Relaxed structures from a DFT study of SiH3SiH2 adsorbed on Si-terminated C54-TiSi2(111) precovered with 3.7 N(CH3)2 per nm²

They can include metastable forms and reference structures, such as a clean host or a free molecule. Learned potentials proposed many of the starting structures, and made any amorphous part.

A slab (C10H35N5Si50Ti24), relaxed in rev-vdW-DF2 with the first 30 atoms held:
124
Lattice="11.8869 0 0 -3.2621 11.4608 0 0 0 25" pbc="T T F"
Si 0.07 2.651 6
Si 6.014 2.651 6
Si 2.945 6.471 6
Si 8.889 6.471 6
Si -0.123 10.292 6
Si 5.82 10.292 6
Si 3.042 1.896 6.934
Si 8.986 1.896 6.934
Si -0.026 5.716 6.934
Si 5.917 5.716 6.934
Si 2.849 9.536 6.934
Si 8.792 9.536 6.934
Ti 5.072 0.384 7.256
Ti 11.016 0.384 7.256
Ti 2.004 4.204 7.256
Ti 7.947 4.204 7.256
Ti -1.065 8.024 7.256
Ti 4.879 8.024 7.256
Ti -0.968 3.448 8.19
Ti 4.975 3.448 8.19
Ti 1.907 7.269 8.19
Ti 7.85 7.269 8.19
Ti -1.162 11.089 8.19
Ti 4.782 11.089 8.19
Si 1.062 1.936 8.512
Si 7.005 1.936 8.512
Si 3.937 5.757 8.512
Si 9.88 5.757 8.512
Si 0.868 9.577 8.512
Si 6.812 9.577 8.512
Si 4 1.197 9.438
Si 9.917 1.215 9.45
Si 0.921 5.033 9.449
Si -2.171 8.844 9.45
Si 3.783 8.848 9.446
Si 6.855 5.019 9.453
Si 2.927 3.439 9.706
Si 8.862 3.464 9.739
Si -0.155 7.278 9.718
Si 5.798 7.283 9.716
Si 2.736 11.101 9.733
Si 8.667 11.108 9.749
Si -0.22 10.352 10.536
Si -0.041 2.695 10.595
Si 5.904 2.732 10.56
Si 2.828 6.511 10.565
Si 8.766 6.524 10.553
Si 5.722 10.353 10.593
Ti 2.03 1.174 11.098
Ti 7.925 1.188 11.114
Ti -1.095 4.995 11.087
Ti 4.852 5.003 11.135
Ti 1.794 8.814 11.121
Ti 7.749 8.817 11.193
Ti 1.921 4.209 11.864
Ti 4.69 7.967 11.885
Ti 5.013 0.386 11.995
Ti 10.886 0.359 12.043
Ti 7.876 4.237 11.999
Ti -1.11 8.02 11.981
Si 0.911 6.495 12.133
Si 3.938 2.732 12.207
Si 9.928 2.726 12.183
Si 6.767 6.566 12.194
Si 3.825 10.336 12.187
Si -2.194 10.373 12.177
Si 6.266 2.398 12.905
Si 9.072 6.345 12.931
Si 0.093 10.089 12.897
Si 0.459 2.467 13.024
Si 6.05 9.88 13.14
Si 3.133 6.298 13.186
H 10.509 0.141 13.975
N 7.044 3.514 14.101
N -1.671 7.17 14.095
N 0.981 11.074 14.127
H 5.397 4.855 14.247
H -0.552 5.357 14.248
H 2.817 1.173 14.341
H 2.389 9.504 14.444
H 8.597 2.12 14.51
H 9.096 8.916 14.522
Si -0.128 0.89 14.639
H 1.879 4.318 14.83
C -0.777 6.257 14.837
C 3.547 0.619 14.945
C 6.191 4.433 14.874
N 3.061 6.059 14.924
N 5.892 9.57 14.887
C 8.014 2.896 15.024
H 7.08 7.847 15.041
C -2.094 8.231 15.017
C 1.867 10.289 15.008
H 0.175 6.771 15.063
H 4.72 11.303 15.095
H -2.543 11.255 15.226
H 4.283 1.34 15.345
H 6.805 5.262 15.27
H 4.172 7.795 15.306
H -1.208 8.807 15.339
H 8.709 3.669 15.393
H 2.612 10.96 15.46
C 2.427 4.927 15.568
H 5.728 3.903 15.729
C 6.686 8.655 15.675
C 5.272 10.584 15.718
H 3.025 0.142 15.795
H -1.253 5.948 15.786
H 1.284 9.817 15.824
H 7.497 2.444 15.893
C 3.701 6.965 15.854
H 9.318 7.8 15.917
H 3.172 4.268 16.061
H -0.951 3.583 16.188
H 7.53 9.169 16.176
H 1.711 5.256 16.348
H 6.024 11.146 16.306
H 4.567 10.125 16.438
Si 11.122 2.141 16.524
H 4.479 6.45 16.454
H 6.07 8.198 16.472
H 2.965 7.386 16.57
H 9.92 1.705 17.31
H 0.42 2.049 17.44

A slab (C10H35N5Si50Ti24), relaxed in rev-vdW-DF2 with the first 30 atoms held:
124
Lattice="11.8869 0 0 -3.2621 11.4608 0 0 0 25" pbc="T T F"
Si 0.07 2.651 6
Si 6.014 2.651 6
Si 2.945 6.471 6
Si 8.889 6.471 6
Si -0.123 10.292 6
Si 5.82 10.292 6
Si 3.042 1.896 6.934
Si 8.986 1.896 6.934
Si -0.026 5.716 6.934
Si 5.917 5.716 6.934
Si 2.849 9.536 6.934
Si 8.792 9.536 6.934
Ti 5.072 0.384 7.256
Ti 11.016 0.384 7.256
Ti 2.004 4.204 7.256
Ti 7.947 4.204 7.256
Ti -1.065 8.024 7.256
Ti 4.879 8.024 7.256
Ti -0.968 3.448 8.19
Ti 4.975 3.448 8.19
Ti 1.907 7.269 8.19
Ti 7.85 7.269 8.19
Ti -1.162 11.089 8.19
Ti 4.782 11.089 8.19
Si 1.062 1.936 8.512
Si 7.005 1.936 8.512
Si 3.937 5.757 8.512
Si 9.88 5.757 8.512
Si 0.868 9.577 8.512
Si 6.812 9.577 8.512
Si 3.989 1.212 9.449
Si 6.863 5.025 9.448
Si -2.158 8.848 9.448
Si 9.932 1.201 9.45
Si 0.916 5.016 9.453
Si 3.793 8.841 9.451
Si 2.926 3.458 9.737
Si 8.874 3.455 9.719
Si -0.14 7.27 9.712
Si 5.799 7.278 9.739
Si 2.738 11.093 9.719
Si 8.67 11.101 9.732
Si -0.038 2.725 10.584
Si 5.908 2.705 10.579
Si 2.829 6.548 10.556
Si 8.766 6.51 10.583
Si -0.239 10.336 10.566
Si 5.706 10.367 10.564
Ti 2.007 1.165 11.132
Ti 7.946 1.201 11.133
Ti -1.073 5.025 11.149
Ti 4.865 5.005 11.119
Ti 1.796 8.839 11.146
Ti 7.74 8.813 11.117
Ti 4.961 0.38 11.884
Ti 7.831 4.195 11.889
Ti -1.164 8.024 11.876
Ti 10.92 0.379 12.003
Ti 1.924 4.193 11.999
Ti 4.784 8.024 11.992
Si 4.006 2.694 12.191
Si 9.893 2.756 12.226
Si 6.862 6.513 12.212
Si 0.866 6.562 12.209
Si -2.169 10.323 12.161
Si 3.746 10.398 12.211
Si 0.348 2.338 12.93
Si 3.173 6.198 12.898
Si 6.06 9.997 12.906
Si 0.101 10.142 13.119
Si 6.281 2.497 13.156
Si 9.12 6.351 13.163
N 1.19 3.442 14.095
N 3.973 7.304 14.081
N 6.881 11.077 14.094
H 2.378 8.7 14.212
H 8.534 0.986 14.284
H -0.445 4.776 14.28
H 2.725 2.016 14.461
H 5.423 5.815 14.493
H 8.392 9.619 14.453
H 4.893 0.705 14.814
C 3.147 8.245 14.85
C 9.328 0.541 14.894
N 6.376 2.177 14.876
C 0.365 4.361 14.891
N 9.264 6.341 14.919
H -0.673 7.153 14.93
C 2.201 2.828 14.979
C 4.917 6.647 15.002
C 7.857 10.419 14.982
H 8 3.463 15.191
H 9.969 1.348 15.29
H 2.943 3.59 15.279
H 0.991 5.188 15.266
H 7.334 5.619 15.299
H 5.675 7.375 15.335
H 3.782 9.05 15.26
H 8.594 11.161 15.329
C 5.56 1.191 15.543
Si -0.268 10.253 15.51
C -1.465 6.845 15.632
H 8.867 0.008 15.748
H 2.658 7.72 15.69
C 7.266 2.884 15.77
H -0.078 3.834 15.759
C 8.18 6.059 15.835
H -1.62 9.692 15.816
H 2.847 0.234 15.902
H 1.722 2.418 15.887
H 4.385 6.254 15.89
H 7.349 9.986 15.866
H 6.183 0.403 16.013
H -1.736 7.719 16.249
H 4.933 1.642 16.339
H -1.059 6.077 16.317
H 7.84 6.982 16.347
H 7.816 2.178 16.422
H 6.712 3.577 16.435
H 8.504 5.349 16.621
Si 0.965 9.381 17.321
H 0.946 7.883 17.355
H 2.396 9.812 17.367
H 0.319 9.855 18.588

A slab (C10H35N5Si50Ti24), relaxed in rev-vdW-DF2 with the first 30 atoms held:
124
Lattice="11.8869 0 0 -3.2621 11.4608 0 0 0 25" pbc="T T F"
Si 0.07 2.651 6
Si 6.014 2.651 6
Si 2.945 6.471 6
Si 8.889 6.471 6
Si -0.123 10.292 6
Si 5.82 10.292 6
Si 3.042 1.896 6.934
Si 8.986 1.896 6.934
Si -0.026 5.716 6.934
Si 5.917 5.716 6.934
Si 2.849 9.536 6.934
Si 8.792 9.536 6.934
Ti 5.072 0.384 7.256
Ti 11.016 0.384 7.256
Ti 2.004 4.204 7.256
Ti 7.947 4.204 7.256
Ti -1.065 8.024 7.256
Ti 4.879 8.024 7.256
Ti -0.968 3.448 8.19
Ti 4.975 3.448 8.19
Ti 1.907 7.269 8.19
Ti 7.85 7.269 8.19
Ti -1.162 11.089 8.19
Ti 4.782 11.089 8.19
Si 1.062 1.936 8.512
Si 7.005 1.936 8.512
Si 3.937 5.757 8.512
Si 9.88 5.757 8.512
Si 0.868 9.577 8.512
Si 6.812 9.577 8.512
Si 3.967 1.232 9.448
Si 9.95 1.238 9.443
Si 6.85 5.014 9.446
Si -2.136 8.844 9.449
Si 0.932 5.028 9.469
Si 3.77 8.85 9.462
Si 2.94 3.474 9.746
Si 8.876 3.481 9.713
Si -0.124 7.271 9.738
Si 5.798 7.264 9.699
Si 2.703 11.116 9.716
Si 8.662 11.112 9.721
Si -0.186 10.375 10.531
Si 5.818 10.435 10.542
Si -0.054 2.73 10.573
Si 5.877 2.703 10.603
Si 2.804 6.533 10.608
Si 8.772 6.484 10.574
Ti 7.957 1.242 11.13
Ti 4.868 5.017 11.147
Ti 7.733 8.771 11.068
Ti 1.972 1.196 11.212
Ti -1.044 5.046 11.207
Ti 1.833 8.859 11.295
Ti 1.929 4.248 11.91
Ti 7.816 4.185 11.876
Ti -1.203 8.003 11.879
Ti 4.781 7.982 11.863
Ti 5.019 0.371 12.017
Ti 10.881 0.423 11.977
Si 3.89 10.391 11.984
Si -2.361 10.296 12.087
Si 9.906 2.775 12.244
Si 6.838 6.492 12.215
Si 3.966 2.733 12.274
Si 0.915 6.551 12.304
Si 6.123 9.881 12.892
Si -0.125 10.208 12.872
Si 0.28 2.467 13.069
Si 9.095 6.291 13.123
Si 6.252 2.535 13.2
Si 3.248 6.333 13.191
Si 2.204 9.838 13.897
H 2.208 11.452 13.865
N 6.885 11.03 14.063
H 8.431 0.813 14.212
H 8.455 9.643 14.464
H 3.561 9.699 14.577
C 9.24 0.429 14.846
H 2.175 1.323 14.783
N 0.503 2.598 14.814
N 3.36 6.234 14.931
N 9.146 6.38 14.878
H -0.679 6.805 14.922
N 6.301 2.468 14.952
C 7.891 10.438 14.972
H 8.115 3.537 15.057
H 10.723 3.853 15.1
H 1.819 4.829 15.086
H 4.977 7.573 15.053
H 9.806 1.281 15.249
H 4.453 1.494 15.186
H 7.093 6.018 15.15
H 8.599 11.212 15.302
C 1.581 1.909 15.502
C -1.564 6.869 15.574
C 7.363 3.084 15.723
C -0.389 3.337 15.688
C 2.509 5.386 15.736
C 7.948 6.444 15.693
C 4.336 6.968 15.714
H 5.532 11.323 15.686
C 5.267 1.905 15.797
H -1.684 7.925 15.888
Si 1.005 9.537 15.937
H 7.393 10.005 15.861
H 2.254 2.614 16.02
H 7.696 7.49 15.965
H -0.389 10.085 16.031
H 1.182 1.213 16.266
H 0.158 4.096 16.278
H 3.112 4.657 16.313
H 4.979 6.275 16.291
H 0.953 8.085 16.295
H 5.667 1.094 16.435
H 7.868 2.341 16.372
H 11 2.663 16.413
H 6.962 3.875 16.384
H 3.844 7.648 16.437
H 4.842 2.679 16.467
H 1.915 5.976 16.462
H -1.371 6.271 16.485
H 8.086 5.882 16.635
H 1.813 10.204 17.014

A slab (C10H35N5Si50Ti24), relaxed in rev-vdW-DF2 with the first 30 atoms held:
124
Lattice="11.8869 0 0 -3.2621 11.4608 0 0 0 25" pbc="T T F"
Si 0.07 2.651 6
Si 6.014 2.651 6
Si 2.945 6.471 6
Si 8.889 6.471 6
Si -0.123 10.292 6
Si 5.82 10.292 6
Si 3.042 1.896 6.934
Si 8.986 1.896 6.934
Si -0.026 5.716 6.934
Si 5.917 5.716 6.934
Si 2.849 9.536 6.934
Si 8.792 9.536 6.934
Ti 5.072 0.384 7.256
Ti 11.016 0.384 7.256
Ti 2.004 4.204 7.256
Ti 7.947 4.204 7.256
Ti -1.065 8.024 7.256
Ti 4.879 8.024 7.256
Ti -0.968 3.448 8.19
Ti 4.975 3.448 8.19
Ti 1.907 7.269 8.19
Ti 7.85 7.269 8.19
Ti -1.162 11.089 8.19
Ti 4.782 11.089 8.19
Si 1.062 1.936 8.512
Si 7.005 1.936 8.512
Si 3.937 5.757 8.512
Si 9.88 5.757 8.512
Si 0.868 9.577 8.512
Si 6.812 9.577 8.512
Si 9.926 1.212 9.449
Si 6.865 5.023 9.448
Si 3.793 8.848 9.45
Si 3.973 1.198 9.453
Si 0.913 5.031 9.455
Si -2.151 8.837 9.454
Si 2.929 3.458 9.729
Si 8.866 3.467 9.735
Si -0.148 7.278 9.736
Si 5.804 7.271 9.725
Si 2.721 11.096 9.719
Si 8.679 11.099 9.717
Si 5.904 2.723 10.544
Si -0.038 2.697 10.567
Si 2.832 6.52 10.587
Si 8.784 6.544 10.581
Si 5.711 10.332 10.564
Si -0.247 10.353 10.56
Ti 7.927 1.166 11.111
Ti -1.06 5 11.144
Ti 4.882 5.006 11.136
Ti 1.781 8.813 11.091
Ti 7.74 8.833 11.136
Ti 2.003 1.194 11.205
Ti 10.864 0.362 11.878
Ti 1.89 4.193 11.917
Ti 4.765 8.001 11.9
Ti 5.021 0.37 11.986
Ti 7.872 4.21 12.009
Ti -1.138 8.053 11.994
Si 3.788 10.31 12.134
Si 3.952 2.742 12.203
Si 9.917 2.688 12.169
Si 0.948 6.535 12.196
Si 6.827 6.57 12.227
Si -2.234 10.396 12.214
Si 6.248 2.401 12.889
Si 9.163 6.207 12.936
Si 0.072 10.137 12.933
Si 0.262 2.435 13.12
Si 3.245 6.235 13.141
Si 6.022 10.16 13.146
N 7.111 3.404 14.117
N -1.949 7.372 14.098
N 1.199 10.963 14.109
H 8.24 8.648 14.245
H 5.617 4.894 14.314
H 2.329 9.156 14.256
H 8.563 1.877 14.443
H 3.364 1.267 14.521
H -0.327 6.062 14.51
N 0.235 2.334 14.893
C 6.347 4.357 14.934
H 4.787 8.306 14.921
C 9.065 8.278 14.865
C 2.088 10.046 14.853
N 6.016 10.012 14.891
C 4.024 0.557 15.033
C 8.01 2.641 15.006
C -0.925 6.831 15.011
H 10.464 0.263 15.136
H 1.331 0.556 15.072
H -1.054 3.982 15.057
H 3.03 10.565 15.1
H -2.234 9.142 15.22
Si 2.934 5.32 15.343
H -0.245 7.643 15.326
H 4.909 1.107 15.4
H 3.092 3.821 15.38
H 7.033 5.098 15.381
H 8.728 3.331 15.472
C 5.384 8.928 15.61
C 0.981 1.391 15.694
C -0.481 3.299 15.701
H 1.5 5.566 15.713
H 8.645 7.754 15.745
C 6.75 10.924 15.743
H 7.431 2.144 15.81
H 5.817 3.834 15.752
H 1.601 9.722 15.793
H 3.501 0.125 15.906
H -1.394 6.395 15.914
H 6.132 8.271 16.096
H 1.851 1.868 16.189
H 0.206 3.903 16.323
H 7.558 10.406 16.299
H 10.701 2.785 16.385
H 4.715 9.31 16.406
H 0.338 0.976 16.494
H 6.082 11.391 16.496
H 5.495 6.096 17.242
Si 4 6.074 17.308
H 3.545 7.457 17.656
H 3.623 5.183 18.452

A slab (C10H30N5Si48Ti24), relaxed in rev-vdW-DF2 with the first 30 atoms held:
117
Lattice="11.8869 0 0 -3.2621 11.4608 0 0 0 25" pbc="T T F"
Si 0.07 2.651 6
Si 6.014 2.651 6
Si 2.945 6.471 6
Si 8.889 6.471 6
Si -0.123 10.292 6
Si 5.82 10.292 6
Si 3.042 1.896 6.934
Si 8.986 1.896 6.934
Si -0.026 5.716 6.934
Si 5.917 5.716 6.934
Si 2.849 9.536 6.934
Si 8.792 9.536 6.934
Ti 5.072 0.384 7.256
Ti 11.016 0.384 7.256
Ti 2.004 4.204 7.256
Ti 7.947 4.204 7.256
Ti -1.065 8.024 7.256
Ti 4.879 8.024 7.256
Ti -0.968 3.448 8.19
Ti 4.975 3.448 8.19
Ti 1.907 7.269 8.19
Ti 7.85 7.269 8.19
Ti -1.162 11.089 8.19
Ti 4.782 11.089 8.19
Si 1.062 1.936 8.512
Si 7.005 1.936 8.512
Si 3.937 5.757 8.512
Si 9.88 5.757 8.512
Si 0.868 9.577 8.512
Si 6.812 9.577 8.512
Si 3.99 1.195 9.446
Si -2.151 8.835 9.45
Si 9.927 1.209 9.455
Si 0.931 5.037 9.452
Si 6.855 5.023 9.454
Si 3.791 8.847 9.45
Si 2.925 3.45 9.706
Si 8.855 3.459 9.735
Si -0.148 7.278 9.734
Si 5.797 7.281 9.728
Si 2.731 11.098 9.742
Si 8.676 11.087 9.711
Si -0.034 2.694 10.541
Si 5.9 2.726 10.56
Si 2.844 6.523 10.581
Si 8.766 6.54 10.565
Si 5.704 10.334 10.578
Si -0.232 10.358 10.567
Ti 1.999 1.182 11.098
Ti 7.921 1.169 11.117
Ti -1.083 4.99 11.111
Ti 4.864 5.012 11.146
Ti 1.794 8.818 11.121
Ti 7.751 8.842 11.139
Ti 10.897 0.382 11.88
Ti 1.921 4.228 11.872
Ti 4.745 8.014 11.913
Ti 4.982 0.387 12.002
Ti 7.844 4.222 12.002
Ti -1.143 8.019 12.004
Si 9.822 2.683 12.146
Si 3.934 2.744 12.185
Si 0.908 6.506 12.159
Si 6.806 6.59 12.233
Si 3.79 10.33 12.199
Si -2.195 10.393 12.209
Si 6.247 2.393 12.915
Si 0.252 2.563 12.9
Si 9.129 6.213 12.918
Si 0.131 10.014 12.923
Si 6.099 10.112 13.136
Si 3.173 6.297 13.199
N 7.089 3.455 14.121
N -1.858 7.236 14.117
N 0.925 11.135 14.112
H 2.548 1.021 14.249
H 5.502 4.861 14.321
H -0.423 5.687 14.415
H 8.494 8.687 14.371
H 8.555 1.95 14.468
H 2.469 9.73 14.498
H 2.632 3.904 14.678
H 10.76 0.353 14.88
C 3.339 0.6 14.883
C 6.288 4.394 14.927
N 3.07 5.949 14.931
N 6.368 10.037 14.869
C 8.066 2.778 14.998
C -0.881 6.52 14.965
C 9.28 8.188 14.953
C 1.916 10.524 15.018
H 5.421 8.189 15.11
H 3.954 1.43 15.272
H 8.843 3.496 15.316
H 6.941 5.192 15.323
H -0.081 7.214 15.276
H -1.917 8.957 15.345
H 2.64 11.29 15.351
C 2.618 4.678 15.461
H 3.322 7.955 15.485
C 7.095 11.068 15.584
H 2.871 0.077 15.739
C 5.833 9.004 15.724
H 5.818 3.869 15.78
H 8.816 7.665 15.811
H 7.562 2.377 15.898
H 1.584 4.737 15.862
H -1.379 6.12 15.869
C 3.095 6.985 15.942
H 1.418 10.093 15.908
H 7.946 10.641 16.152
H 9.706 0.136 16.31
H 3.276 4.34 16.287
H 6.624 8.574 16.371
H 5.033 9.385 16.392
H 2.112 7.069 16.452
H 3.853 6.779 16.725
